Relaxed point defects in Ca3Al3SbSi2O14 (P321)

Each is one defect in a periodic cell, named by the atoms that it adds and removes. Nearby atoms may have rearranged, and its site needn't be the most stable one. Unless it was free, the lattice is the bulk crystal's, which may come from another functional.

One O vacancy (Al9Ca9O41Sb3Si6, charge +2), loosely relaxed in r2SCAN:
68
Lattice="4.0095 -6.9446 4.9198 -8.0189 0 4.9198 -4.0095 -6.9446 -4.9198" pbc="T T T"
Al -6.059 -6.988 -2.474
Al -2.977 -5.104 -2.52
Al -3.039 -8.718 -2.377
O -1.448 -4.766 -1.634
O -3.577 -10.188 -1.527
O -7.062 -5.866 -1.543
O -5.227 -7.891 -1.224
O -2.528 -7.584 -1.135
O -4.091 -5.286 -1.149
Ca -2.03 -11.219 -0.076
Ca -0.685 -6.521 -0.075
Ca -5.726 -9.895 0.02
Ca -8.615 -6.953 0.02
Sb -4.001 -6.94 -0.007
Ca -5.831 -4.148 0.008
Ca -1.511 -2.974 0.007
Si -0.001 -9.257 0.995
O -4.03 -11.686 1.072
O -7.912 -4.589 1.073
O -0.089 -4.555 1.072
O -1.256 -12.966 1.219
O -4.187 -8.519 1.18
O -10.575 -6.308 1.178
O -2.585 -6.32 1.22
O -5.332 -6.066 1.152
O -0.101 -1.582 1.152
O -1.538 -9.356 1.448
O 0.852 -10.539 1.45
O 0.68 -7.876 1.45
O -3.312 -3.641 1.563
O -5.508 -2.256 1.563
O -3.212 -1.047 1.562
O -7.206 -10.516 1.888
O -9.517 -9.338 1.892
O -7.341 -7.924 1.891
Si -4.01 -2.315 2.24
Al -2.934 -8.758 2.401
Al 1.899 -6.968 2.399
Al -3.024 -5.149 2.447
Al -6.958 -1.751 2.448
Al -6.971 -12.159 2.542
Si -8.02 -9.259 2.517
Al -6.034 -6.899 2.542
Si -3.982 -11.663 2.672
Si -7.956 -4.559 2.672
Si -0.093 -4.609 2.671
O -3.405 -10.252 3.286
O 0.843 -5.812 3.286
O -5.429 -11.887 3.391
O -7.037 -5.698 3.393
O -1.551 -4.843 3.378
O -7.43 -3.18 3.378
O -4.223 -5.417 3.695
O -6.59 -0.577 3.696
O -8.207 -12.284 3.786
O -5.306 -7.908 3.785
O 2.614 -7.841 3.772
O -2.534 -7.703 3.773
O -4.01 -2.314 3.853
O -8.018 -9.259 4.205
Ca -5.308 -10.034 4.845
Sb -4.013 -6.955 4.914
Sb 4.001 -6.938 4.914
Ca -0.677 -6.765 4.925
Ca -5.709 -3.982 4.94
O -4.183 -8.49 6.141
O -2.588 -6.239 6.071
O -5.286 -6.001 6.1

One O vacancy (Al9Ca9O41Sb3Si6), loosely relaxed in r2SCAN:
68
Lattice="4.0095 -6.9446 4.9198 -8.0189 0 4.9198 -4.0095 -6.9446 -4.9198" pbc="T T T"
Al -6.087 -6.933 -2.472
Al -3.063 -5.291 -2.503
Al -2.949 -8.762 -2.436
O -3.354 -10.25 -1.571
O -7.027 -5.719 -1.573
O -1.579 -4.806 -1.627
O -5.269 -7.853 -1.25
O -2.479 -7.671 -1.16
Sb -3.975 -6.699 -0.151
Ca -8.565 -6.95 -0.05
Ca -1.641 -10.925 -0.011
Ca -5.7 -9.773 -0.029
Ca -0.578 -7.034 0.002
Ca -5.935 -3.905 0.014
Ca -1.622 -3.031 -0.003
O -3.946 -11.607 1.033
O -8.085 -4.568 1.037
O -4.261 -8.273 1.146
O -10.492 -6.36 1.15
O -5.341 -5.854 1.139
O 0.006 -4.636 1.076
O -2.522 -6.295 1.228
O -0.108 -1.631 1.164
O -1.068 -12.941 1.338
O 0.529 -10.712 1.599
O -7.306 -10.631 1.597
O -9.487 -9.217 1.605
O -1.514 -9.102 1.565
O -7.151 -8.041 1.565
O -5.514 -2.282 1.647
O -3.246 -0.976 1.578
O 0.88 -8.134 1.659
O -3.241 -3.604 1.652
Si -7.982 -9.284 2.245
Si -0.051 -9.334 2.285
Si -3.993 -2.285 2.261
Al -3.023 -8.585 2.36
Al -6.008 -6.934 2.371
Al -6.964 -12.131 2.464
Al 1.969 -6.996 2.473
Al -2.951 -5.147 2.489
Al -7.017 -1.822 2.463
Si -3.983 -11.529 2.629
Si -8.089 -4.662 2.638
Si 0.016 -4.654 2.681
O -3.468 -10.102 3.234
O -5.452 -11.777 3.315
O -7.201 -5.887 3.257
O 0.877 -5.894 3.322
O -7.49 -3.295 3.344
O -1.459 -4.796 3.386
O -5.331 -7.836 3.747
O -2.575 -7.578 3.745
O -6.548 -0.705 3.732
O -8.14 -12.349 3.768
O 2.724 -7.881 3.798
O -4.17 -5.344 3.754
O -0.09 -9.436 3.878
O -7.964 -9.305 3.853
O -3.959 -2.23 3.861
Ca -5.752 -9.896 4.905
Sb -4.03 -6.943 4.913
Ca -0.646 -6.841 4.895
Ca -5.78 -4.022 4.914
Sb -7.956 -0.051 4.929
O -4.184 -8.532 6.092
O -2.581 -6.334 6.11
O -5.319 -6.038 6.105

One O vacancy (Al9Ca9O41Sb3Si6, charge +1, atomic moments summing to 0.6 μB), loosely relaxed in r2SCAN:
68
Lattice="4.0095 -6.9446 4.9198 -8.0189 0 4.9198 -4.0095 -6.9446 -4.9198" pbc="T T T"
Al -2.981 -5.406 -2.674
Al -2.975 -8.686 -2.518
Al -5.999 -6.958 -2.481
O -1.611 -4.814 -1.665
O -3.379 -10.12 -1.571
O -6.955 -5.74 -1.593
O -2.7 -7.244 -1.486
O -5.342 -7.87 -1.147
Ca -8.499 -7.024 -0.16
Ca -1.692 -3.002 -0.066
Ca -1.654 -10.923 -0.036
Ca -5.758 -9.852 0.007
Ca -0.591 -6.979 0.027
Sb -4.062 -6.852 0.007
Ca -5.867 -3.949 0.019
O -10.358 -6.354 0.932
O -3.883 -11.617 1.036
O -4.133 -8.465 1.109
O -8.015 -4.566 1.058
O 0.006 -4.594 1.088
O -0.177 -1.577 1.141
O -2.539 -6.317 1.206
O -5.351 -5.932 1.222
O -0.825 -12.912 1.514
O 0.681 -10.715 1.506
O -9.529 -9.18 1.532
O -1.494 -9.236 1.618
O -7.184 -8.011 1.598
O -3.229 -3.627 1.632
O -5.479 -2.29 1.613
O -3.187 -0.98 1.564
O -7.317 -10.581 1.707
O 0.789 -8.069 1.752
Si -3.96 -2.294 2.233
Si 0.01 -9.421 2.269
Si -8.059 -9.233 2.262
Al -2.973 -8.691 2.425
Al -6.992 -1.862 2.411
Al -6.954 -12.135 2.467
Al -6.111 -6.914 2.483
Al 1.934 -6.939 2.485
Al -2.934 -5.151 2.49
Si -3.939 -11.571 2.632
Si -8.109 -4.64 2.655
Si 0.033 -4.562 2.689
O -5.411 -11.849 3.287
O -3.483 -10.152 3.312
O -7.222 -5.838 3.349
O 0.942 -5.756 3.353
O -1.442 -4.783 3.387
O -7.518 -3.271 3.352
O -6.561 -0.694 3.624
O -5.325 -7.865 3.736
O -2.551 -7.591 3.735
O -4.167 -5.355 3.739
O -8.142 -12.321 3.765
O 2.677 -7.814 3.819
O -3.938 -2.258 3.836
O -0.008 -9.672 3.854
O -8.215 -9.153 3.859
Ca -5.603 -9.993 4.882
Sb -4.022 -6.948 4.898
Ca -0.627 -6.756 4.893
Ca -5.814 -4.049 4.896
Sb -7.914 -0.044 4.865
O -2.58 -6.26 6.047
O -4.157 -8.542 6.059
O -5.33 -6.056 6.081

One interstitial H atom (Al9Ca9HO42Sb3Si6, charge +1), loosely relaxed in r2SCAN:
70
Lattice="4.0095 -6.9446 4.9198 -8.0189 0 4.9198 -4.0095 -6.9446 -4.9198" pbc="T T T"
Al -2.988 -8.714 -2.458
Al -6.133 -6.934 -2.432
Al -2.996 -5.208 -2.448
O -3.371 -10.207 -1.587
O -1.477 -4.899 -1.577
O -7.188 -5.821 -1.536
O -5.324 -7.849 -1.164
O -2.583 -7.56 -1.199
O -4.182 -5.323 -1.148
Ca -1.761 -10.959 0.014
Ca -5.759 -9.866 0.008
Ca -8.686 -7.042 -0.003
Sb -4.012 -6.932 -0.001
Ca -0.601 -6.903 -0.046
Ca -5.911 -4.135 0.022
Sb -0.08 -0.048 0.021
Ca -1.467 -3.194 0.077
O -4.052 -11.574 1.095
O 0.021 -4.659 1.083
O -8.028 -4.641 1.068
O -1.32 -12.968 1.208
O -4.141 -8.527 1.157
O -10.644 -6.315 1.152
O -2.549 -6.293 1.174
O -5.283 -6.028 1.198
O -0.2 -1.614 1.201
O 0.854 -7.966 1.536
O -7.433 -10.641 1.602
O 0.725 -10.594 1.649
O -9.519 -9.096 1.583
O -7.149 -8.067 1.608
O -3.261 -3.628 1.613
O -5.548 -2.344 1.603
O -3.29 -1.003 1.62
O -1.494 -9.232 1.73
Si 0.054 -9.219 2.183
Si -4.033 -2.325 2.242
Si -8.039 -9.274 2.278
Al -3.025 -8.732 2.506
Al -6.044 -6.98 2.459
Al -2.958 -5.157 2.459
Al -7.014 -1.841 2.456
Si -4.087 -11.581 2.697
Si -8.02 -4.683 2.665
Si 0.023 -4.633 2.685
O -7.115 -5.874 3.324
O 0.895 -5.845 3.343
O -5.58 -11.753 3.351
O -3.504 -10.205 3.375
O -1.465 -4.792 3.359
O -7.47 -3.302 3.364
O -8.31 -12.426 3.689
O -5.246 -7.903 3.723
O -4.137 -5.374 3.74
O 0.207 -9.047 3.83
O 2.542 -7.934 3.817
O -2.538 -7.627 3.787
O -6.671 -0.716 3.759
O -8.06 -9.293 3.881
O -4.049 -2.317 3.852
H 1.081 -8.537 3.988
Ca -5.679 -9.92 4.907
Sb -4.004 -6.95 4.92
Ca -5.651 -3.97 4.892
Ca -0.641 -6.737 4.953
O -2.579 -6.321 6.126
O -5.282 -5.984 6.063
O -4.237 -8.489 6.157
Al -6.013 -6.905 7.363
Al -3.057 -5.196 7.387

One interstitial H atom (Al9Ca9HO42Sb3Si6, charge -1), loosely relaxed in r2SCAN:
70
Lattice="4.0095 -6.9446 4.9198 -8.0189 0 4.9198 -4.0095 -6.9446 -4.9198" pbc="T T T"
Al -6.04 -6.957 -2.475
Al -2.983 -5.104 -2.464
Al -2.944 -8.769 -2.449
O -3.372 -10.26 -1.584
O -7.13 -5.861 -1.616
O -1.51 -4.65 -1.612
O -5.28 -7.935 -1.23
O -2.551 -7.631 -1.167
O -4.18 -5.388 -1.227
Ca -1.614 -10.89 -0.006
Ca -5.711 -9.931 -0.004
Sb -11.973 -6.961 0.04
Sb -4.043 -6.971 -0.048
Ca -0.593 -6.911 -0.03
Ca -5.705 -3.976 -0.025
Ca -1.662 -2.903 -0.028
Ca -8.527 -6.818 0.117
O -5.483 -6.085 0.929
O -8.046 -4.565 1.036
O -0.025 -4.604 1.032
O -4.131 -11.624 1.077
O -2.608 -6.309 1.132
O -1.285 -12.965 1.154
O -4.177 -8.522 1.166
O -10.56 -6.27 1.235
O -0.153 -1.578 1.225
O -3.358 -3.676 1.46
O 0.585 -10.588 1.569
O -9.455 -9.208 1.642
O -1.499 -9.063 1.595
O 0.884 -8.011 1.564
O -5.481 -2.227 1.6
O -3.146 -1.099 1.602
O -7.23 -10.601 1.714
O -7.147 -7.962 1.732
Si -0.003 -9.21 2.242
Si -3.982 -2.365 2.228
Si -7.953 -9.249 2.324
Al -3.048 -5.154 2.378
Al -6.898 -12.141 2.539
Al -3.002 -8.671 2.469
Al -5.934 -6.761 2.526
Si -0.028 -4.645 2.635
Si -8.029 -4.511 2.638
Si -4.004 -11.581 2.674
O -4.551 -5.529 3.241
O -7.406 -3.137 3.25
O -3.332 -10.215 3.277
O 0.808 -5.896 3.287
O -7.208 -5.76 3.313
O -1.552 -4.743 3.251
O -5.444 -11.711 3.444
O 2.766 -7.819 3.742
O -8.117 -12.323 3.788
O 0.025 -9.217 3.841
O -5.257 -7.86 3.773
O -2.533 -7.571 3.768
O -3.914 -2.501 3.823
O -8.033 -9.281 3.927
O -6.465 -0.797 3.989
Ca -5.756 -3.917 4.801
Ca -5.696 -9.816 4.94
Sb -3.967 -6.799 4.919
H -3.108 -5.32 4.927
Ca -0.604 -6.964 4.969
O -4.227 -8.424 6.09
O -5.324 -5.911 6.075
O -2.515 -6.691 6.579
Al -2.917 -8.471 7.326
Al -6.024 -6.923 7.347

One interstitial H atom (Al9Ca9HO42Sb3Si6, atomic moments summing to 0.9 μB), loosely relaxed in r2SCAN:
70
Lattice="4.0095 -6.9446 4.9198 -8.0189 0 4.9198 -4.0095 -6.9446 -4.9198" pbc="T T T"
Al -2.984 -8.737 -2.417
Al -6.125 -6.908 -2.41
Al -3.001 -5.195 -2.446
O -1.474 -4.849 -1.573
O -3.348 -10.243 -1.546
O -7.214 -5.817 -1.509
O -5.351 -7.819 -1.115
O -2.578 -7.603 -1.139
O -4.141 -5.307 -1.101
Ca -1.726 -10.996 0.013
Ca -5.753 -9.872 0.005
Ca -8.692 -7.032 0.003
Sb -4.01 -6.927 0.018
Ca -0.601 -6.884 -0.043
Ca -5.9 -4.12 0.007
Sb -0.064 -0.067 0.038
Ca -1.449 -3.161 0.087
O -4.074 -11.589 1.102
O 0.023 -4.673 1.095
O -8.015 -4.595 1.069
O -4.175 -8.514 1.18
O -10.562 -6.345 1.233
O -2.549 -6.299 1.197
O -5.29 -6.012 1.204
O -1.284 -12.861 1.331
O -0.255 -1.679 1.328
O 0.825 -7.968 1.501
O -7.416 -10.633 1.577
O 0.705 -10.591 1.637
O -9.522 -9.124 1.606
O -7.158 -8.061 1.601
O -3.238 -3.623 1.603
O -5.514 -2.354 1.573
O -3.279 -0.986 1.641
O -1.52 -9.223 1.676
Si 0.021 -9.215 2.159
Si -4.011 -2.324 2.239
Si -8.029 -9.282 2.274
Al -6.969 -1.83 2.442
Al -3.027 -8.733 2.492
Al -6.054 -6.977 2.454
Al -2.952 -5.146 2.463
Si -4.099 -11.579 2.702
Si -8.016 -4.654 2.665
Si 0.026 -4.645 2.698
O -7.132 -5.87 3.311
O 0.865 -5.882 3.346
O -5.597 -11.717 3.357
O -3.494 -10.204 3.363
O -1.468 -4.785 3.367
O -7.42 -3.29 3.368
O -8.396 -12.393 3.581
O 2.432 -8.078 3.732
O -5.256 -7.9 3.717
O -4.148 -5.375 3.723
O -6.535 -0.661 3.655
O 0.123 -9.043 3.802
O -2.547 -7.626 3.771
O -4.023 -2.356 3.849
O -8.021 -9.29 3.875
H 1.073 -8.589 3.917
Ca -5.692 -9.898 4.918
Sb -4.008 -6.949 4.912
Ca -5.639 -3.973 4.905
Ca -0.64 -6.773 4.952
O -5.333 -6.024 6.015
O -4.19 -8.5 6.129
O -2.585 -6.277 6.078
Al -6.023 -6.924 7.366
Al -3.061 -5.197 7.381

One interstitial B atom (Al9BCa9O42Sb3Si6, charge +3), loosely relaxed in r2SCAN:
70
Lattice="4.0095 -6.9446 4.9198 -8.0189 0 4.9198 -4.0095 -6.9446 -4.9198" pbc="T T T"
Al -3.056 -5.174 -2.589
Al -2.995 -8.763 -2.474
Al -5.994 -6.918 -2.404
O -3.37 -10.229 -1.566
O -2.541 -7.629 -1.189
O -7.035 -5.775 -1.15
O -4.143 -5.316 -1.188
O -5.276 -7.856 -1.12
Ca -5.286 -3.5 -0.169
Sb -3.932 -6.905 -0.079
Ca -1.604 -3.041 -0.075
Ca -1.674 -10.927 0.024
Ca -5.807 -9.841 0.029
Ca -8.865 -7.428 0.037
Ca -0.587 -6.989 -0.002
B -6.833 -5.612 0.264
O -5.666 -5.954 0.896
O -7.846 -5.016 0.967
O -0.038 -4.588 1.047
O -10.6 -6.352 1.123
O -2.616 -6.148 1.104
O -0.233 -1.577 1.216
O -1.216 -12.92 1.274
O -3.824 -11.756 1.263
O -4.335 -8.192 1.375
O 0.486 -10.609 1.546
O 0.907 -8.041 1.475
O -7.363 -10.641 1.636
O -9.504 -9.143 1.573
O -1.548 -9 1.595
O -7.12 -8.082 1.586
O -3.365 -3.57 1.552
O -5.487 -2.128 1.615
O -3.274 -0.9 1.827
Si -0.018 -9.181 2.18
Si -8.011 -9.287 2.279
Si -4.019 -2.266 2.316
Al 1.947 -6.949 2.436
Al -7.03 -1.845 2.42
Al -6.983 -12.138 2.496
Al -3.026 -8.648 2.526
Al -5.892 -7.063 2.459
Al -2.981 -5.079 2.451
Si -7.959 -4.807 2.654
Si -0.023 -4.616 2.657
Si -3.995 -11.536 2.82
O -9.502 -4.794 3.097
O -7.326 -3.42 3.176
O -7.12 -6.012 3.309
O 0.813 -5.877 3.275
O -5.487 -11.723 3.405
O -3.3 -10.19 3.386
O -1.524 -4.707 3.358
O -4.324 -5.574 3.491
O -8.203 -12.343 3.748
O -6.676 -0.763 3.738
O 0.127 -9.12 3.775
O -5.246 -8.007 3.779
O 2.666 -7.888 3.752
O -2.498 -7.6 3.817
O -8.055 -9.257 3.875
O -4.023 -2.46 3.909
Ca -5.93 -9.81 4.921
Sb -4.001 -6.998 4.93
Sb 3.944 -6.973 4.911
Ca -5.742 -4.093 4.907
Ca -0.562 -6.815 4.98
O -4.201 -8.59 6.085
O -2.581 -6.285 6.097
O -5.284 -6.035 6.06

One interstitial B atom (Al9BCa9O42Sb3Si6, charge +1), loosely relaxed in r2SCAN:
70
Lattice="4.0095 -6.9446 4.9198 -8.0189 0 4.9198 -4.0095 -6.9446 -4.9198" pbc="T T T"
Al -6.059 -7.022 -2.457
Al -3.037 -8.682 -2.421
Al -2.987 -5.187 -2.392
O -3.449 -10.174 -1.557
O -7.103 -5.932 -1.579
O -1.459 -4.774 -1.575
O -5.18 -7.895 -1.216
O -2.539 -7.471 -1.226
O -4.153 -5.291 -1.061
Sb -0.016 -13.848 0.043
Ca -1.708 -10.866 0.031
Ca -5.575 -9.943 0.031
Ca -8.602 -6.946 -0.021
Sb -3.969 -6.917 0.04
Ca -1.901 -2.891 0.007
Ca -0.663 -6.869 0.075
Ca -5.795 -4.065 0.12
O -3.995 -11.654 1.039
O -3.958 -8.617 1.009
O -7.964 -4.819 1.051
O -0.008 -4.657 1.09
O -0.117 -1.618 1.077
O -1.263 -12.966 1.249
O -10.571 -6.302 1.195
O -5.28 -6.153 1.314
O -2.615 -6.19 1.271
O -1.316 -8.925 1.52
O -7.284 -8.185 1.474
O 1.046 -7.91 1.51
O -5.555 -1.996 1.489
O -3.091 -1.151 1.521
O -7.38 -10.799 1.587
O -9.601 -9.247 1.623
O 0.668 -10.572 1.711
O -3.571 -3.685 1.724
Si -8.096 -9.404 2.221
Si 0.146 -9.108 2.239
Si -4.111 -2.225 2.253
Al -2.856 -8.756 2.359
Al -6.21 -7.175 2.399
Si -3.869 -11.623 2.632
Si -8.003 -4.718 2.643
Al -3.063 -5.122 2.661
Si -0.003 -4.615 2.693
Al -6.799 -12.476 2.772
O -3.09 -10.303 3.185
O -7.353 -3.305 3.203
O -5.41 -8.49 3.3
O -7.147 -5.966 3.345
O -5.339 -11.748 3.354
O 0.895 -5.81 3.368
O -1.476 -4.793 3.366
O 2.862 -7.786 3.607
O -2.672 -7.565 3.635
O -8.07 -9.377 3.815
O 0.118 -9.016 3.833
O -4.196 -2.043 3.825
O -8.047 -12.167 3.963
O -3.95 -4.815 4.257
Sb -4.386 -7.402 4.633
Ca -5.936 -10.144 4.875
Ca -0.706 -6.926 4.872
Ca -6.062 -3.879 4.936
B -3.805 -5.079 5.663
O -4.202 -8.841 5.95
O -2.78 -6.058 6.001
O -5.117 -5.509 6.337
Al -3.081 -8.708 7.298
Al -5.972 -6.734 7.342
O -2.618 -7.329 8.408

One interstitial B atom (Al9BCa9O42Sb3Si6, charge +2, atomic moments summing to 0.8 μB), loosely relaxed in r2SCAN:
70
Lattice="4.0095 -6.9446 4.9198 -8.0189 0 4.9198 -4.0095 -6.9446 -4.9198" pbc="T T T"
Al -3.047 -5.164 -2.608
Al -3.004 -8.745 -2.454
Al -5.98 -6.895 -2.359
O -1.513 -4.764 -1.78
O -3.325 -10.209 -1.52
O -2.475 -7.562 -1.254
O -4.239 -5.286 -1.322
O -5.212 -7.91 -1.176
O -7.124 -5.788 -1.129
Ca -5.269 -3.557 -0.165
Sb -3.856 -6.854 -0.053
Ca -1.659 -10.951 0.031
Ca -8.878 -7.452 0.04
Ca -0.53 -7.02 -0.037
Ca -1.575 -3.043 -0.049
Ca -5.782 -9.785 0.052
B -6.967 -5.555 0.292
O -5.84 -5.863 0.95
O -8.011 -4.95 0.956
O -10.608 -6.321 1.081
O 0.042 -4.521 1.078
O -1.267 -12.963 1.221
O -2.342 -6.198 1.202
O -0.183 -1.599 1.175
O -3.816 -11.768 1.266
O 0.526 -10.596 1.51
O -4.399 -8.249 1.49
O 0.899 -8.034 1.495
O -7.401 -10.658 1.598
O -9.523 -9.155 1.568
O -1.544 -9.066 1.605
O -7.149 -8.101 1.583
O -3.331 -3.596 1.562
O -5.461 -2.142 1.604
O -3.251 -0.908 1.842
Si -0.006 -9.198 2.184
Si -8.032 -9.309 2.269
Si -3.993 -2.282 2.315
Al -5.899 -7.072 2.414
Al 1.947 -6.944 2.443
Al -7.009 -1.847 2.398
Al -7.013 -12.144 2.464
Al -3.014 -8.678 2.523
Al -2.898 -5.11 2.458
Si -7.999 -4.787 2.65
Si 0.016 -4.586 2.686
Si -4.022 -11.538 2.816
O -7.333 -3.41 3.166
O -7.152 -5.999 3.276
O 0.827 -5.869 3.295
O -5.53 -11.689 3.364
O -3.319 -10.206 3.413
O -1.48 -4.66 3.397
O -4.268 -5.569 3.493
O -8.222 -12.362 3.722
O 2.663 -7.904 3.742
O -6.674 -0.754 3.711
O 0.128 -9.14 3.78
O -2.51 -7.641 3.832
O -8.056 -9.306 3.865
O -5.363 -7.928 3.854
O -4.034 -2.461 3.908
Ca -5.903 -9.818 4.901
Sb -4.012 -6.996 4.921
Sb 3.938 -6.983 4.897
Ca -5.737 -4.093 4.901
Ca -0.554 -6.838 4.988
O -4.19 -8.593 6.075
O -2.579 -6.299 6.086
O -5.272 -6.026 6.076

One interstitial Zn atom (Al9Ca9O42Sb3Si6Zn, charge +2), loosely relaxed in r2SCAN:
70
Lattice="4.0095 -6.9446 4.9198 -8.0189 0 4.9198 -4.0095 -6.9446 -4.9198" pbc="T T T"
Al -2.966 -8.803 -2.475
Al -3.067 -5.197 -2.52
Al -6.019 -6.951 -2.408
O -1.574 -4.663 -1.717
O -3.447 -10.301 -1.597
O -7.064 -5.833 -1.531
O -2.545 -7.682 -1.186
O -4.174 -5.379 -1.156
O -5.246 -7.91 -1.142
Ca -0.603 -7.08 0.007
Sb -3.957 -6.938 -0.007
Ca -8.613 -6.816 -0.018
Ca -1.822 -2.954 -0.025
Ca -1.588 -10.916 0.057
Ca -5.097 -9.961 0.077
Ca -5.685 -4.009 0.052
O -7.951 -4.668 1.015
O -3.845 -11.544 1.13
O -2.499 -6.253 1.093
O -0.26 -4.663 1.095
O -0.049 -1.685 1.071
O -10.558 -6.345 1.163
O -1.177 -12.988 1.256
O -4.117 -8.444 1.256
O -5.117 -5.981 1.342
O 0.486 -10.661 1.546
O -5.505 -2.053 1.533
O -7.153 -10.557 1.646
O -9.484 -9.372 1.633
O -1.48 -9.009 1.58
O 0.945 -8.128 1.575
O -7.275 -7.934 1.636
O -3.493 -3.683 1.616
O -3.09 -1.081 1.585
Si -4.027 -2.263 2.197
Si -0.01 -9.27 2.255
Si -7.992 -9.248 2.297
Al -3.149 -5.27 2.394
Al -2.932 -8.668 2.512
Al -6.134 -6.88 2.482
Al 1.881 -6.949 2.499
Al -6.901 -12.201 2.569
Si -8.084 -4.591 2.601
Si -3.9 -11.539 2.736
Si -0.198 -4.684 2.693
O 0.629 -5.963 3.283
O -7.449 -3.217 3.26
O -5.407 -11.713 3.365
O -3.298 -10.159 3.385
O -7.226 -5.778 3.371
O -1.698 -4.688 3.379
O -6.597 -0.48 3.593
O -2.688 -7.364 3.656
O -8.186 -12.282 3.766
O -5.398 -7.795 3.787
O 2.681 -7.841 3.777
O -4.309 -5.239 3.822
O -4.066 -2.174 3.818
O -7.976 -9.288 3.89
O -0.048 -9.253 3.857
Zn -3.657 -3.743 4.742
Ca -5.782 -9.85 4.943
Ca -0.667 -7.032 4.941
Sb -8.013 -0.023 4.913
Sb -4.112 -6.912 4.957
Ca -6.379 -4.146 5.053
O -2.625 -6.175 6.014
O -4.18 -8.494 6.069
O -5.396 -5.979 6.137
Al -2.995 -8.679 7.343

One interstitial Zn atom (Al9Ca9O42Sb3Si6Zn), loosely relaxed in r2SCAN:
70
Lattice="4.0095 -6.9446 4.9198 -8.0189 0 4.9198 -4.0095 -6.9446 -4.9198" pbc="T T T"
Al -3.099 -5.221 -2.503
Al -3.159 -8.659 -2.407
Al -5.893 -6.878 -2.418
O -3.252 -10.29 -1.665
O -4.597 -5.469 -1.607
O -5.07 -8.219 -1.545
O -7.291 -6.005 -1.499
O -1.728 -4.78 -1.435
O -2.576 -7.545 -1.138
Ca -5.152 -3.634 -0.142
Ca -1.709 -10.895 0.032
Ca -5.686 -9.998 0.007
Ca -8.925 -7.411 0.042
Ca -1.64 -2.899 0.02
Sb -4.125 -7.154 0.072
Ca -0.734 -7.022 0.129
Zn -6.996 -5.487 0.299
O -1.471 -13.06 0.949
O -0.055 -4.644 1.024
O -0.043 -1.653 0.976
O -3.911 -11.708 1.091
O -4.027 -8.899 1.135
O -10.701 -6.364 1.153
O -8.456 -4.725 1.22
O 0.991 -8.085 1.44
O 0.667 -10.653 1.506
O -2.602 -6.569 1.496
O -7.415 -10.514 1.6
O -1.383 -9.095 1.64
O -7.143 -7.886 1.627
O -5.669 -5.361 1.563
O -3.322 -3.66 1.58
O -5.463 -2.178 1.646
O -9.523 -9.007 1.654
O -3.126 -1.058 1.689
Si 0.14 -9.266 2.175
Si -8.014 -9.151 2.293
Si -3.963 -2.302 2.309
Al -6.99 -12.02 2.44
Al -7.03 -1.872 2.428
Al -2.905 -8.681 2.479
Al -2.952 -5.165 2.477
Al -6.11 -6.741 2.603
Si 0.017 -4.653 2.62
Si -3.977 -11.572 2.675
Si -8.244 -4.692 2.834
O 0.818 -5.945 3.22
O -5.492 -11.536 3.273
O -1.461 -4.73 3.331
O -7.51 -3.32 3.329
O -3.163 -10.326 3.359
O -7.389 -5.912 3.506
O 2.746 -7.905 3.615
O -5.147 -7.804 3.628
O -6.638 -0.652 3.621
O -8.172 -12.27 3.71
O 0.28 -9.228 3.774
O -4.113 -5.355 3.778
O -7.969 -9.185 3.888
O -2.414 -7.758 3.923
O -4.031 -2.389 3.909
Ca -5.78 -9.794 4.869
Sb -3.895 -6.942 4.92
Ca -0.461 -6.858 5.002
Ca -5.751 -4.009 4.974
O -4.14 -8.544 6.037
O -2.502 -6.173 6.072
O -5.23 -6.014 6.06
Al -6.04 -6.958 7.29
Sb -4.075 -6.952 9.741

One interstitial Zn atom (Al9Ca9O42Sb3Si6Zn, charge +1, atomic moments summing to 0.8 μB), loosely relaxed in r2SCAN:
70
Lattice="4.0095 -6.9446 4.9198 -8.0189 0 4.9198 -4.0095 -6.9446 -4.9198" pbc="T T T"
Al -2.968 -8.804 -2.478
Al -3.07 -5.195 -2.529
Al -6.032 -6.949 -2.433
O -1.577 -4.69 -1.711
O -3.434 -10.295 -1.585
O -7.063 -5.814 -1.552
O -5.256 -7.891 -1.155
O -2.556 -7.675 -1.197
O -4.189 -5.362 -1.177
Ca -1.582 -10.932 0.037
Ca -0.624 -7.081 0.007
Sb -3.967 -6.917 -0.021
Ca -8.614 -6.827 -0.042
Ca -1.811 -2.978 -0.024
Ca -5.109 -9.933 0.07
Ca -5.684 -4.02 0.069
O -2.508 -6.192 1.035
O -7.956 -4.698 1.019
O -3.813 -11.473 1.135
O -0.257 -4.664 1.119
O -0.1 -1.68 1.116
O -4.093 -8.433 1.224
O -10.553 -6.364 1.183
O -1.165 -12.979 1.251
O -5.167 -6.005 1.3
O 0.512 -10.649 1.54
O -3.102 -1.069 1.549
O -7.165 -10.547 1.617
O -9.504 -9.366 1.604
O -1.484 -9.04 1.559
O 0.912 -8.096 1.588
O -7.304 -7.935 1.611
O -3.45 -3.683 1.609
O -5.503 -2.104 1.55
Si -0.017 -9.269 2.249
Si -4.005 -2.269 2.187
Si -8.015 -9.244 2.276
Al -3.127 -5.3 2.429
Al -7.002 -1.772 2.445
Al -6.88 -12.134 2.548
Al -2.927 -8.639 2.498
Al -6.136 -6.916 2.473
Al 1.86 -6.938 2.533
Si -8.086 -4.625 2.606
Si -3.883 -11.499 2.737
Si -0.192 -4.678 2.716
O 0.613 -5.955 3.336
O -7.45 -3.265 3.279
O -5.39 -11.662 3.369
O -3.271 -10.126 3.403
O -7.244 -5.827 3.373
O -1.693 -4.655 3.401
O -2.626 -7.25 3.517
O -5.411 -7.907 3.712
O -4.397 -5.134 3.734
O -6.571 -0.63 3.707
O -8.105 -12.293 3.796
O 2.655 -7.832 3.813
O -3.99 -2.114 3.801
O -8.021 -9.304 3.868
O -0.058 -9.268 3.851
Zn -3.668 -3.727 4.698
Ca -5.762 -9.845 4.944
Ca -0.702 -7.05 4.933
Sb -7.998 -0.045 4.918
Sb -4.128 -6.918 4.99
Ca -6.359 -4.193 5.049
O -4.23 -8.561 6.148
O -2.509 -6.248 6.14
O -5.427 -5.897 6.252
